Relaxed surfaces of VMoO5 (P4/n)

Miller indices refer to the conventional cell with roughly a = 6.8 Å, c = 4.1 Å. A slab's termination, or an adsorbate's site, needn't be the most stable one. Unless it was free, the lattice is the bulk crystal's, which may come from another functional.

A (001) slab (6 Mo, 30 O and 6 V atoms), relaxed in r2SCAN:
42
Lattice="6.7973 0 0 0 6.7973 0 0 0 24.5706" pbc="T T F"
O 5.093 0.213 7.173
O 5.103 3.186 7.173
O 0.213 5.103 7.173
O 3.186 5.093 7.173
O 1.699 1.699 7.298
V 5.098 5.098 7.647
Mo 5.098 1.699 8.152
Mo 1.699 5.098 8.152
V 1.699 1.699 8.877
O 3.662 1.705 9.173
O 6.534 1.694 9.173
O 1.694 3.662 9.173
O 5.098 5.098 9.244
O 1.705 6.534 9.173
O 5.091 0.235 11.295
O 1.699 1.699 11.312
O 5.104 3.164 11.295
O 0.235 5.104 11.295
O 3.164 5.091 11.295
V 5.098 5.098 11.649
Mo 5.098 1.699 12.285
Mo 1.699 5.098 12.285
V 1.699 1.699 12.92
O 3.634 1.706 13.274
O 6.562 1.693 13.274
O 1.693 3.634 13.274
O 5.098 5.098 13.258
O 1.706 6.562 13.274
O 1.699 1.699 15.326
O 5.093 0.263 15.398
O 5.103 3.135 15.398
O 0.263 5.103 15.398
O 3.135 5.093 15.398
V 5.098 5.098 15.694
Mo 5.098 1.699 16.418
Mo 1.699 5.098 16.418
V 1.699 1.699 16.923
O 5.098 5.098 17.273
O 3.611 1.705 17.398
O 6.584 1.694 17.398
O 1.694 3.611 17.398
O 1.705 6.584 17.398

A (111) slab (8 Mo, 40 O and 8 V atoms), relaxed in r2SCAN:
56
Lattice="7.8922 0 0 2.038 7.6245 0 0 0 28.361" pbc="T T F"
O 9.333 7.107 7.905
O 6.038 6.607 8.011
O 7.939 4.369 8.19
V 9.827 7.611 9.31
O 7.655 1.8 9.401
O 2.33 3.269 9.418
Mo 8.443 3.457 9.498
O 3.701 7.217 9.538
Mo 5.531 7.246 9.47
O 4.055 1.315 9.574
O 8.922 6.891 10.54
V 3.626 2.779 10.745
O 6.237 6.31 10.834
O 8.03 4.293 11.025
O 3.708 4.69 11.16
O 5.497 2.678 11.313
V 7.784 5.988 11.904
O 2.79 2.139 11.967
O 8.029 1.668 12.455
Mo 6.279 1.787 12.638
Mo 3.345 5.606 12.639
O 3.986 7.248 12.604
O 5.597 0.158 12.717
O 1.594 5.681 12.869
O 6.79 5.22 13.401
V 1.674 1.286 13.659
O 4.143 4.757 13.969
O 5.971 2.694 14.123
O 1.663 3.167 14.239
O 3.492 1.104 14.396
V 5.961 4.575 14.704
O 0.845 0.642 14.962
O 6.041 0.183 15.493
O 2.035 5.703 15.647
Mo 4.29 0.255 15.724
Mo 1.356 4.073 15.725
O 5.688 6.238 15.76
O 7.497 4.192 15.908
O 4.846 3.721 16.396
V 9.78 7.499 16.459
O 2.139 3.183 17.05
O 3.926 1.171 17.204
O 7.499 1.568 17.339
O 3.434 7.173 17.529
V 4.009 3.082 17.619
O 8.639 6.598 17.823
O 3.581 4.545 18.79
O 5.97 6.272 18.831
Mo 7.085 2.406 18.865
O 5.305 2.59 18.945
Mo 4.139 6.239 18.894
O 7.87 4.064 18.96
V 7.736 5.878 19.053
O 7.59 1.497 20.174
O 3.627 6.878 20.352
O 8.234 6.38 20.458
